Relaxed structures from a DFT study of a vacancy of Ca in CaF2 (Fm-3m)

They can include metastable forms and reference structures, such as a clean host or a free molecule. Learned potentials proposed many of the starting structures, and made any amorphous part.

A periodic cell (39 Ca and 80 F atoms, charge -1, net moment 1 μB), relaxed in HSE06:
119
Lattice="-5.4676 8.2014 8.2014 -8.2014 8.2014 -5.4676 -8.2014 -5.4676 8.2014" pbc="T T T"
Ca -8.269 5.485 -2.725
F -6.846 4.091 -1.36
F -4.102 4.108 -1.379
F -6.801 6.82 -1.398
F -9.545 6.836 -1.292
F -9.564 9.55 -1.283
Ca -8.201 2.73 0.002
Ca -2.705 2.688 -0.006
Ca -5.454 5.445 -0.001
Ca -10.925 5.464 -0.001
Ca -8.199 8.194 0.001
Ca -10.957 10.923 0.013
F -6.83 6.826 1.32
F -6.863 1.373 1.374
F -4.172 1.361 1.363
F -12.212 4.085 1.378
F -9.528 4.101 1.372
F -6.816 4.1 1.368
F -4.091 4.099 1.368
F -12.285 6.818 1.355
F -9.561 6.84 1.397
F -12.299 9.523 1.376
F -9.564 9.57 1.399
F -12.301 12.219 1.397
F -1.525 1.519 1.528
Ca -13.637 5.443 2.636
Ca -8.203 -0.007 2.744
Ca -2.723 -0.009 2.691
Ca -10.918 2.733 2.738
Ca -5.462 2.735 2.738
Ca -8.188 5.477 2.742
Ca -10.92 8.209 2.75
Ca -13.673 10.923 2.732
F -15.103 3.551 4.01
F -6.827 6.847 4.023
F -6.829 -1.364 4.103
F -4.091 -1.375 4.1
F -12.305 1.365 4.118
F -9.566 1.369 4.108
F -6.836 1.367 4.103
F -4.103 1.367 4.105
F -15.036 1.603 4.086
F -12.359 4.128 4.119
F -9.593 4.104 4.103
F -6.851 4.1 4.103
F -4.113 4.101 4.111
F -15.021 6.549 4.115
F -9.568 6.832 4.109
F -12.303 6.87 4.083
F -15.038 9.433 4.104
F -12.309 9.626 4.11
F -9.578 9.578 4.114
F -15.013 12.179 4.119
F -12.292 12.47 4.114
F -15.202 14.854 4.268
Ca -10.916 -0.018 5.468
Ca -5.465 -0.005 5.458
Ca -8.188 2.748 5.479
Ca -16.509 5.446 5.497
Ca -10.928 5.493 5.469
Ca -5.479 5.511 5.498
Ca -13.683 8.165 5.468
Ca -8.168 8.208 5.505
Ca -16.414 10.924 5.476
Ca -10.936 10.955 5.471
Ca -13.569 2.715 5.552
F -6.666 -3.943 6.672
F -6.991 6.693 6.684
F -9.557 -1.31 6.841
F -12.257 1.357 6.849
F -9.551 1.39 6.836
F -6.827 1.373 6.835
F -15.015 4.114 6.752
F -12.274 4.105 6.847
F -9.562 4.116 6.826
F -17.8 6.823 6.843
F -15.076 6.844 6.835
F -12.35 6.822 6.822
F -9.65 6.855 6.843
F -17.776 9.553 6.837
F -15.049 9.569 6.834
F -12.349 9.555 6.823
F -9.649 9.578 6.846
F -17.769 12.296 6.838
F -15.044 12.301 6.842
F -6.82 -1.301 6.856
F -6.822 4.05 6.855
Ca -8.209 -0.014 8.188
Ca -10.898 2.751 8.214
Ca -13.684 5.478 8.192
Ca -8.174 5.511 8.192
Ca -16.412 8.209 8.203
Ca -10.964 8.21 8.202
Ca -19.179 10.931 8.212
F -20.341 9.404 9.4
F -12.294 1.369 9.53
F -15.039 4.104 9.502
F -12.299 4.11 9.53
F -9.545 -1.291 9.578
F -9.562 1.397 9.571
F -9.555 4.112 9.575
F -17.774 6.839 9.557
F -15.054 6.835 9.568
F -12.349 6.835 9.565
F -9.649 6.849 9.558
F -17.696 9.58 9.584
F -15.021 9.565 9.572
Ca -10.953 0.007 10.934
Ca -13.667 2.736 10.903
Ca -16.404 5.464 10.942
Ca -10.937 5.47 10.932
Ca -19.129 8.231 10.864
F -12.315 1.38 12.223
F -15.032 4.096 12.215
F -12.312 4.094 12.225
F -17.768 6.839 12.286
F -15.035 6.835 12.301
Ca -13.67 5.42 13.692
F -15.184 4.251 14.882

A periodic cell (39 Ca and 80 F atoms, charge -2), relaxed in HSE06:
119
Lattice="-5.4676 8.2014 8.2014 -8.2014 8.2014 -5.4676 -8.2014 -5.4676 8.2014" pbc="T T T"
F -6.68 6.677 -3.959
Ca -8.201 5.508 -2.774
F -6.832 4.098 -1.364
F -4.1 4.104 -1.372
F -9.561 6.837 -1.291
F -6.84 6.84 -1.312
F -9.562 9.557 -1.291
Ca -8.201 2.741 -0.008
Ca -2.703 2.703 0.002
Ca -10.931 5.464 0.004
Ca -5.461 5.471 -0.018
Ca -8.204 8.197 0.017
Ca -10.935 10.929 0.006
F -6.86 1.373 1.374
F -4.174 1.364 1.365
F -12.224 4.082 1.369
F -9.524 4.103 1.367
F -6.817 4.1 1.365
F -4.099 4.109 1.368
F -12.296 6.816 1.37
F -9.565 6.825 1.408
F -6.828 6.827 1.365
F -12.296 9.524 1.374
F -9.574 9.56 1.41
F -12.307 12.226 1.377
F -1.528 1.522 1.522
Ca -8.201 -0.008 2.741
Ca -2.702 0.002 2.703
Ca -10.906 2.731 2.731
Ca -5.451 2.736 2.737
Ca -13.705 5.418 2.73
Ca -8.177 5.474 2.749
Ca -13.666 10.917 2.738
Ca -10.935 8.179 2.755
F -6.822 6.847 4.046
F -6.832 -1.365 4.098
F -4.1 -1.372 4.104
F -12.223 1.369 4.082
F -9.524 1.366 4.103
F -6.817 1.365 4.1
F -4.099 1.368 4.109
F -12.226 4.085 4.086
F -9.528 4.101 4.101
F -6.817 4.101 4.101
F -4.092 4.102 4.102
F -12.306 6.818 4.108
F -9.564 6.826 4.117
F -15.048 6.888 4.088
F -12.305 9.526 4.109
F -15.042 9.569 4.108
F -9.574 9.565 4.118
F -15.031 12.247 4.095
F -12.309 12.226 4.097
F -14.889 4.242 4.243
F -15.188 14.895 4.257
Ca -13.705 2.73 5.418
Ca -16.409 5.426 5.426
Ca -8.201 -2.774 5.508
Ca -10.931 0.004 5.464
Ca -5.461 -0.018 5.471
Ca -8.177 2.749 5.475
Ca -10.935 5.467 5.467
Ca -5.461 5.509 5.509
Ca -13.693 8.185 5.46
Ca -8.165 8.204 5.516
Ca -10.939 10.931 5.47
Ca -16.409 10.952 5.464
F -6.682 -3.96 6.678
F -6.982 6.692 6.691
F -9.561 -1.291 6.838
F -6.839 -1.312 6.84
F -12.296 1.369 6.816
F -9.565 1.408 6.826
F -6.828 1.365 6.827
F -6.821 4.046 6.847
F -12.306 4.108 6.818
F -9.564 4.117 6.827
F -17.778 6.832 6.833
F -15.053 6.833 6.834
F -12.342 6.833 6.834
F -9.644 6.849 6.849
F -17.771 9.566 6.826
F -15.053 9.569 6.835
F -12.346 9.568 6.832
F -17.77 12.307 6.831
F -15.038 12.299 6.837
F -15.048 4.087 6.889
F -9.647 9.566 6.853
Ca -8.204 0.017 8.197
Ca -10.935 2.755 8.179
Ca -13.693 5.46 8.186
Ca -8.165 5.517 8.205
Ca -16.419 8.198 8.198
Ca -10.964 8.204 8.204
Ca -19.168 10.933 8.232
F -20.344 9.414 9.414
F -12.296 1.374 9.525
F -12.305 4.109 9.527
F -9.562 -1.291 9.558
F -9.574 1.41 9.561
F -15.042 4.107 9.569
F -9.574 4.118 9.565
F -17.771 6.825 9.567
F -15.053 6.834 9.569
F -12.346 6.831 9.568
F -9.646 6.853 9.566
F -17.697 9.57 9.57
F -15.011 9.561 9.561
Ca -10.935 0.005 10.929
Ca -13.666 2.737 10.917
Ca -10.939 5.47 10.931
Ca -19.168 8.231 10.933
Ca -16.409 5.464 10.953
F -12.308 1.377 12.226
F -15.03 4.094 12.247
F -12.309 4.097 12.226
F -17.77 6.831 12.307
F -15.038 6.836 12.299
F -15.191 4.258 14.894

A periodic cell (39 Ca and 80 F atoms, charge -1, net moment 1 μB), relaxed in DD-r2SCAN (45.6% exact exchange):
119
Lattice="-5.4035 8.1053 8.1053 -8.1053 8.1053 -5.4035 -8.1053 -5.4035 8.1053" pbc="T T T"
F -6.637 6.713 -3.941
F -4.043 4.052 -1.353
F -6.75 4.053 -1.345
F -9.426 6.768 -1.299
F -6.725 6.759 -1.309
F -9.454 9.467 -1.262
Ca -8.1 2.707 -0.002
Ca -2.671 2.666 -0.005
Ca -10.777 5.41 -0.022
Ca -5.39 5.384 0.01
Ca -8.105 8.101 -0.002
Ca -10.836 10.814 0.028
F -4.102 1.352 1.347
F -12.116 6.773 1.315
F -6.749 6.754 1.336
F -6.772 1.36 1.356
F -12.061 4.064 1.354
F -9.416 4.06 1.354
F -6.738 4.055 1.355
F -4.04 4.059 1.359
F -9.442 6.763 1.37
F -12.155 9.43 1.362
F -9.451 9.465 1.38
F -12.168 12.098 1.377
F -1.46 1.518 1.506
Ca -13.437 5.444 2.576
Ca -8.1 0 2.708
Ca -2.671 0 2.656
Ca -10.792 2.705 2.703
Ca -5.394 2.712 2.707
Ca -8.094 5.418 2.714
Ca -10.781 8.119 2.714
Ca -13.51 10.788 2.709
F -15.134 3.22 3.765
F -4.037 -1.345 4.041
F -12.156 6.768 4.023
F -6.75 6.775 3.992
F -6.744 -1.339 4.051
F -12.094 1.361 4.071
F -9.428 1.359 4.057
F -6.744 1.362 4.051
F -4.043 1.365 4.053
F -12.314 4.071 4.06
F -9.512 4.062 4.056
F -6.78 4.06 4.055
F -4.071 4.067 4.065
F -14.852 6.468 4.061
F -9.461 6.753 4.059
F -14.864 9.337 4.06
F -12.164 9.446 4.065
F -9.457 9.47 4.062
F -14.851 12.057 4.061
F -12.158 12.157 4.058
F -14.998 14.703 4.2
Ca -10.779 -0.017 5.406
Ca -5.392 0.016 5.38
Ca -8.094 2.721 5.415
Ca -10.817 5.419 5.406
Ca -5.414 5.453 5.446
Ca -13.522 8.072 5.403
Ca -8.075 8.113 5.439
Ca -16.218 10.809 5.413
Ca -10.807 10.811 5.407
Ca -13.527 13.526 5.379
Ca -13.432 2.623 5.469
Ca -16.344 5.449 5.47
F -6.592 -3.882 6.64
F -14.849 4.072 6.576
F -6.912 6.622 6.616
F -9.46 4.067 6.746
F -12.209 6.739 6.735
F -12.2 9.443 6.746
F -9.432 -1.297 6.767
F -6.726 -1.269 6.765
F -12.117 1.328 6.773
F -9.443 1.374 6.758
F -6.751 1.357 6.752
F -12.147 4.04 6.757
F -6.747 4.003 6.774
F -17.609 6.783 6.787
F -14.91 6.772 6.761
F -9.544 6.766 6.757
F -17.568 9.464 6.764
F -14.869 9.457 6.755
F -9.526 9.458 6.768
F -17.557 12.166 6.759
F -14.853 12.158 6.755
Ca -8.111 -0.003 8.093
Ca -10.777 2.721 8.116
Ca -13.524 5.411 8.081
Ca -8.078 5.444 8.103
Ca -16.227 8.133 8.126
Ca -10.829 8.113 8.107
Ca -18.953 10.815 8.134
F -20.116 9.32 9.319
F -12.152 1.364 9.427
F -14.864 4.065 9.365
F -12.161 4.069 9.422
F -12.198 6.755 9.443
F -9.523 6.773 9.446
F -9.443 -1.257 9.478
F -9.451 1.386 9.46
F -9.452 4.067 9.463
F -17.565 6.765 9.46
F -14.871 6.762 9.453
F -17.505 9.48 9.48
F -14.845 9.463 9.461
Ca -10.833 0.032 10.815
Ca -13.51 2.713 10.781
Ca -16.212 5.413 10.812
Ca -10.805 5.412 10.803
Ca -18.934 8.133 10.785
F -12.173 1.378 12.098
F -14.854 4.059 12.068
F -12.163 4.058 12.102
F -17.558 6.766 12.158
F -14.852 6.759 12.156
Ca -13.505 5.368 13.531
F -14.998 4.203 14.709

A periodic cell (39 Ca and 80 F atoms, charge -2), relaxed in DD-r2SCAN (45.6% exact exchange):
119
Lattice="-5.4035 8.1053 8.1053 -8.1053 8.1053 -5.4035 -8.1053 -5.4035 8.1053" pbc="T T T"
F -6.604 6.601 -3.912
Ca -8.105 5.44 -2.738
F -4.052 4.056 -1.355
F -6.753 4.05 -1.348
F -9.45 6.757 -1.279
F -6.759 6.76 -1.296
F -9.452 9.447 -1.279
Ca -8.105 2.709 -0.007
Ca -2.673 2.674 0.002
Ca -10.804 5.401 0.004
Ca -5.398 5.406 -0.016
Ca -8.108 8.102 0.017
Ca -10.807 10.802 0.006
F -4.123 1.349 1.349
F -6.74 4.052 1.349
F -6.748 6.747 1.35
F -6.779 1.358 1.358
F -12.083 4.037 1.354
F -9.416 4.055 1.352
F -4.053 4.061 1.352
F -12.152 6.74 1.354
F -9.453 6.746 1.389
F -12.152 9.417 1.358
F -9.462 9.449 1.39
F -12.162 12.086 1.36
F -1.508 1.502 1.502
Ca -8.105 -0.007 2.71
Ca -2.673 0.002 2.674
Ca -10.779 2.7 2.7
Ca -5.389 2.705 2.705
Ca -13.542 5.359 2.699
Ca -8.083 5.41 2.716
Ca -10.807 8.085 2.722
Ca -13.506 10.79 2.706
F -12.083 1.353 4.037
F -12.085 4.04 4.04
F -14.872 6.808 4.041
F -6.742 6.766 4
F -14.855 12.104 4.048
F -12.164 12.086 4.05
F -4.052 -1.356 4.056
F -6.753 -1.348 4.05
F -6.74 1.349 4.052
F -9.416 1.351 4.056
F -4.053 1.352 4.061
F -9.419 4.054 4.054
F -6.738 4.053 4.053
F -4.045 4.054 4.054
F -12.162 6.741 4.06
F -9.452 6.748 4.067
F -12.161 9.419 4.061
F -14.867 9.458 4.06
F -9.462 9.453 4.068
F -14.715 4.194 4.194
F -15.01 14.72 4.206
Ca -8.105 -2.738 5.44
Ca -10.804 0.004 5.401
Ca -5.398 -0.016 5.407
Ca -13.542 2.699 5.359
Ca -8.083 2.716 5.411
Ca -16.218 5.366 5.366
Ca -10.807 5.404 5.404
Ca -5.397 5.442 5.442
Ca -13.532 8.091 5.397
Ca -8.072 8.108 5.448
Ca -16.217 10.824 5.401
Ca -10.811 10.804 5.406
F -6.604 -3.913 6.601
F -6.899 6.613 6.613
F -6.748 1.35 6.747
F -12.152 1.354 6.74
F -9.453 1.389 6.746
F -12.162 4.06 6.741
F -9.452 4.066 6.748
F -17.561 9.455 6.747
F -9.45 -1.279 6.758
F -6.759 -1.296 6.76
F -14.872 4.041 6.808
F -6.743 4 6.766
F -17.569 6.753 6.753
F -14.876 6.755 6.755
F -12.195 6.754 6.754
F -9.529 6.767 6.767
F -14.875 9.458 6.755
F -12.199 9.456 6.752
F -9.531 9.454 6.77
F -17.562 12.163 6.752
F -14.862 12.156 6.757
Ca -8.108 0.017 8.102
Ca -10.807 2.722 8.086
Ca -13.532 5.397 8.091
Ca -8.072 5.448 8.108
Ca -16.225 8.103 8.103
Ca -10.835 8.107 8.108
Ca -18.941 10.806 8.134
F -20.106 9.306 9.306
F -9.452 -1.279 9.447
F -12.152 1.358 9.417
F -9.462 1.39 9.449
F -12.161 4.061 9.419
F -14.836 9.449 9.449
F -14.866 4.06 9.458
F -9.462 4.068 9.453
F -17.561 6.747 9.456
F -14.875 6.755 9.458
F -12.199 6.752 9.456
F -9.531 6.77 9.454
F -17.491 9.459 9.459
Ca -10.807 0.005 10.802
Ca -13.506 2.705 10.79
Ca -16.217 5.401 10.824
Ca -10.811 5.406 10.804
Ca -18.941 8.134 10.806
F -12.162 1.36 12.087
F -14.855 4.048 12.104
F -12.164 4.05 12.086
F -17.562 6.752 12.163
F -14.862 6.757 12.156
F -15.01 4.206 14.72

A periodic cell (39 Ca and 80 F atoms, charge -1, net moment 1 μB), relaxed in r2SCAN:
119
Lattice="-5.4383 8.1575 8.1575 -8.1575 8.1575 -5.4383 -8.1575 -5.4383 8.1575" pbc="T T T"
Ca -8.232 5.46 -2.705
F -6.814 4.071 -1.357
F -4.081 4.086 -1.373
F -6.767 6.781 -1.405
F -9.501 6.798 -1.285
F -9.515 9.493 -1.286
Ca -2.69 2.673 -0.005
Ca -10.873 5.433 0.004
Ca -5.425 5.417 -0.004
Ca -8.155 8.151 0.004
Ca -10.895 10.861 0.008
F -6.793 6.787 1.31
F -6.826 1.364 1.367
F -4.148 1.352 1.356
F -12.157 4.057 1.37
F -9.484 4.077 1.365
F -6.784 4.077 1.359
F -4.073 4.075 1.359
F -12.226 6.777 1.356
F -9.512 6.8 1.388
F -12.234 9.474 1.37
F -9.514 9.516 1.386
F -12.232 12.159 1.388
F -1.511 1.49 1.505
Ca -13.58 5.395 2.637
Ca -8.16 -0.009 2.73
Ca -2.712 -0.01 2.68
Ca -10.859 2.718 2.724
Ca -5.433 2.718 2.724
Ca -8.144 5.445 2.727
Ca -10.866 8.161 2.735
Ca -13.601 10.868 2.716
F -14.983 1.686 4.039
F -14.989 3.709 4.029
F -6.79 6.808 4.005
F -6.795 -1.361 4.081
F -4.073 -1.37 4.081
F -12.256 1.354 4.094
F -9.522 1.36 4.086
F -6.803 1.357 4.083
F -4.084 1.356 4.083
F -12.264 4.098 4.097
F -9.529 4.081 4.081
F -6.807 4.077 4.08
F -4.085 4.075 4.088
F -14.945 6.566 4.089
F -12.239 6.824 4.065
F -9.515 6.796 4.086
F -14.956 9.408 4.082
F -9.528 9.526 4.09
F -12.243 9.579 4.088
F -14.933 12.131 4.096
F -12.226 12.435 4.09
F -15.107 14.791 4.235
Ca -10.861 -0.018 5.439
Ca -5.438 -0.011 5.433
Ca -8.144 2.731 5.449
Ca -16.404 5.395 5.45
Ca -10.864 5.463 5.441
Ca -13.609 8.124 5.436
Ca -16.325 10.864 5.445
Ca -10.877 10.898 5.442
Ca -13.499 2.715 5.52
Ca -5.447 5.478 5.467
Ca -8.122 8.163 5.476
F -6.645 -3.943 6.644
F -14.935 4.083 6.748
F -6.94 6.663 6.657
F -9.509 -1.308 6.803
F -6.788 -1.308 6.816
F -12.194 1.353 6.813
F -9.501 1.378 6.799
F -6.79 1.36 6.8
F -6.785 4.028 6.815
F -12.206 4.091 6.813
F -9.509 4.092 6.791
F -17.695 6.778 6.8
F -14.988 6.797 6.792
F -12.277 6.789 6.788
F -9.589 6.817 6.807
F -17.678 9.498 6.797
F -14.964 9.513 6.796
F -12.278 9.508 6.785
F -9.594 9.527 6.806
F -17.674 12.228 6.801
F -14.965 12.233 6.806
Ca -8.161 -0.018 8.148
Ca -10.839 2.734 8.17
Ca -13.608 5.448 8.153
Ca -8.128 5.481 8.15
Ca -16.32 8.157 8.152
Ca -10.904 8.165 8.158
Ca -19.074 10.87 8.166
Ca -13.596 10.871 8.16
F -20.242 9.364 9.362
F -9.498 -1.301 9.523
F -12.228 1.359 9.481
F -9.51 1.379 9.518
F -14.958 4.082 9.467
F -12.232 4.085 9.481
F -9.502 4.085 9.525
F -17.677 6.8 9.503
F -14.971 6.797 9.516
F -12.278 6.797 9.516
F -9.592 6.807 9.508
F -17.601 9.526 9.526
F -14.942 9.511 9.52
Ca -13.593 2.719 10.846
Ca -19.021 8.189 10.799
Ca -10.89 -0.001 10.874
Ca -16.316 5.432 10.884
Ca -10.878 5.438 10.874
F -12.247 1.366 12.162
F -14.952 4.071 12.159
F -12.245 4.069 12.162
F -17.677 6.802 12.217
F -14.958 6.796 12.235
Ca -13.598 5.389 13.621
F -15.093 4.216 14.815

A periodic cell (39 Ca and 80 F atoms, charge -2), relaxed in r2SCAN:
119
Lattice="-5.4383 8.1575 8.1575 -8.1575 8.1575 -5.4383 -8.1575 -5.4383 8.1575" pbc="T T T"
F -6.655 6.652 -3.946
Ca -8.158 5.478 -2.759
F -6.796 4.077 -1.358
F -4.077 4.081 -1.364
F -9.511 6.801 -1.289
F -6.803 6.804 -1.307
F -9.512 9.508 -1.289
Ca -8.158 2.727 -0.008
Ca -2.687 2.688 0.002
Ca -10.874 5.436 0.004
Ca -5.432 5.441 -0.017
Ca -8.16 8.154 0.017
Ca -10.877 10.872 0.005
F -6.822 1.367 1.367
F -4.147 1.357 1.357
F -12.163 4.062 1.362
F -9.477 4.082 1.36
F -6.783 4.079 1.358
F -4.078 4.086 1.361
F -12.231 6.782 1.363
F -9.514 6.79 1.398
F -6.791 6.791 1.358
F -12.23 9.478 1.367
F -9.523 9.51 1.399
F -12.241 12.166 1.369
F -1.509 1.503 1.503
Ca -8.158 -0.008 2.727
Ca -2.687 0.002 2.688
Ca -10.849 2.717 2.717
Ca -5.423 2.723 2.723
Ca -13.632 5.39 2.716
Ca -8.135 5.445 2.734
Ca -10.877 8.137 2.74
Ca -13.593 10.859 2.723
F -6.786 6.81 4.028
F -6.796 -1.358 4.077
F -4.077 -1.364 4.081
F -12.163 1.362 4.062
F -9.477 1.36 4.082
F -6.783 1.358 4.079
F -4.078 1.361 4.087
F -12.165 4.066 4.066
F -9.481 4.08 4.08
F -6.782 4.08 4.08
F -4.071 4.081 4.082
F -14.968 6.849 4.067
F -12.241 6.783 4.086
F -9.512 6.791 4.094
F -14.962 9.519 4.086
F -12.239 9.479 4.087
F -9.523 9.514 4.095
F -14.951 12.184 4.073
F -12.243 12.166 4.076
F -14.819 4.212 4.212
F -15.098 14.823 4.225
Ca -10.874 0.004 5.436
Ca -5.432 -0.017 5.441
Ca -13.632 2.716 5.391
Ca -8.135 2.734 5.445
Ca -16.322 5.397 5.397
Ca -10.877 5.438 5.439
Ca -13.619 8.143 5.432
Ca -16.322 10.894 5.436
Ca -10.88 10.873 5.441
Ca -8.158 -2.759 5.478
Ca -5.432 5.48 5.48
Ca -8.122 8.161 5.487
F -6.655 -3.946 6.652
F -6.935 6.665 6.665
F -9.511 -1.289 6.801
F -6.803 -1.307 6.804
F -12.231 1.363 6.782
F -9.514 1.397 6.79
F -6.791 1.358 6.791
F -6.786 4.028 6.81
F -14.968 4.067 6.849
F -12.241 4.086 6.783
F -9.512 4.094 6.791
F -17.682 6.795 6.796
F -14.972 6.797 6.797
F -12.273 6.797 6.797
F -9.588 6.811 6.811
F -17.675 9.516 6.791
F -14.971 9.519 6.798
F -12.277 9.517 6.795
F -9.59 9.514 6.815
F -17.676 12.241 6.796
F -14.958 12.235 6.8
Ca -10.877 2.74 8.137
Ca -13.619 5.432 8.143
Ca -8.16 0.017 8.154
Ca -8.122 5.486 8.161
Ca -16.33 8.154 8.154
Ca -10.905 8.16 8.16
Ca -19.066 10.875 8.189
F -20.245 9.374 9.374
F -9.512 -1.289 9.508
F -12.23 1.367 9.478
F -9.523 1.399 9.51
F -14.962 4.086 9.519
F -12.239 4.087 9.48
F -9.523 4.095 9.514
F -17.675 6.79 9.516
F -14.971 6.798 9.519
F -12.277 6.795 9.517
F -9.59 6.815 9.515
F -17.606 9.519 9.52
F -14.932 9.51 9.51
Ca -10.877 0.005 10.872
Ca -13.593 2.723 10.86
Ca -16.322 5.436 10.894
Ca -10.88 5.441 10.873
Ca -19.066 8.189 10.875
F -12.241 1.369 12.166
F -14.951 4.073 12.184
F -12.243 4.076 12.166
F -17.676 6.796 12.241
F -14.958 6.8 12.235
F -15.098 4.225 14.823

The perfect supercell (40 Ca and 80 F atoms), relaxed in HSEsol:
120
Lattice="-5.3992 8.0988 8.0988 -8.0988 8.0988 -5.3992 -8.0988 -5.3992 8.0988" pbc="T T T"
F -6.749 6.749 -4.049
Ca -8.099 5.399 -2.699
F -6.749 4.049 -1.35
F -4.05 4.05 -1.35
F -9.449 6.749 -1.35
F -6.749 6.749 -1.35
F -9.449 9.449 -1.35
Ca 0 0 0
Ca -8.099 2.7 0
Ca -2.7 2.7 0
Ca -10.799 5.399 0
Ca -5.399 5.399 0
Ca -8.099 8.099 0
Ca -10.799 10.799 0
F -12.148 9.449 1.35
F -6.749 1.35 1.35
F -4.05 1.35 1.35
F -1.35 1.35 1.35
F -12.148 4.049 1.35
F -9.449 4.049 1.35
F -6.749 4.049 1.35
F -4.05 4.049 1.35
F -12.148 6.749 1.35
F -9.449 6.749 1.35
F -6.749 6.749 1.35
F -9.449 9.449 1.35
F -12.148 12.148 1.35
Ca -8.099 0 2.7
Ca -2.7 0 2.7
Ca -10.799 2.7 2.7
Ca -5.399 2.7 2.7
Ca -13.498 5.399 2.7
Ca -8.099 5.399 2.7
Ca -10.799 8.099 2.7
Ca -13.498 10.799 2.7
F -6.749 -1.35 4.05
F -4.05 -1.35 4.05
F -12.148 1.35 4.05
F -9.449 1.35 4.05
F -6.749 1.35 4.05
F -4.05 1.35 4.05
F -14.848 4.049 4.05
F -12.148 4.05 4.05
F -9.449 4.05 4.05
F -6.749 4.049 4.05
F -4.05 4.049 4.05
F -14.848 6.749 4.05
F -12.148 6.749 4.05
F -9.449 6.749 4.05
F -6.749 6.749 4.05
F -14.848 9.449 4.05
F -12.148 9.449 4.05
F -9.449 9.449 4.05
F -14.848 12.148 4.05
F -12.148 12.148 4.05
F -14.848 14.848 4.05
Ca -8.099 -2.7 5.399
Ca -10.799 0 5.399
Ca -5.399 0 5.399
Ca -13.498 2.7 5.399
Ca -8.099 2.7 5.399
Ca -16.198 5.399 5.399
Ca -10.799 5.399 5.399
Ca -5.399 5.399 5.399
Ca -13.498 8.099 5.399
Ca -8.099 8.099 5.399
Ca -16.198 10.799 5.399
Ca -10.799 10.799 5.399
F -6.749 -4.049 6.749
F -9.449 -1.35 6.749
F -6.749 -1.35 6.749
F -12.148 1.35 6.749
F -9.449 1.35 6.749
F -6.749 1.35 6.749
F -14.848 4.049 6.749
F -12.148 4.049 6.749
F -9.449 4.05 6.749
F -6.749 4.05 6.749
F -17.548 6.749 6.749
F -14.848 6.749 6.749
F -12.148 6.749 6.749
F -9.449 6.749 6.749
F -6.749 6.749 6.749
F -17.548 9.449 6.749
F -14.848 9.449 6.749
F -12.148 9.449 6.749
F -9.449 9.449 6.749
F -17.548 12.148 6.749
F -14.848 12.148 6.749
Ca -8.099 0 8.099
Ca -10.799 2.7 8.099
Ca -13.498 5.399 8.099
Ca -8.099 5.399 8.099
Ca -16.198 8.099 8.099
Ca -10.799 8.099 8.099
Ca -18.897 10.799 8.099
F -9.449 -1.35 9.449
F -12.148 1.35 9.449
F -9.449 1.35 9.449
F -14.848 4.049 9.449
F -12.148 4.049 9.449
F -9.449 4.05 9.449
F -17.548 6.749 9.449
F -14.848 6.749 9.449
F -12.148 6.749 9.449
F -9.449 6.749 9.449
F -20.247 9.449 9.449
F -17.548 9.449 9.449
F -14.848 9.449 9.449
Ca -10.799 0 10.799
Ca -13.498 2.7 10.799
Ca -16.198 5.399 10.799
Ca -10.799 5.399 10.799
Ca -18.897 8.099 10.799
F -12.148 1.35 12.148
F -14.848 4.049 12.149
F -12.148 4.049 12.148
F -17.548 6.749 12.148
F -14.848 6.749 12.148
F -14.848 4.05 14.848
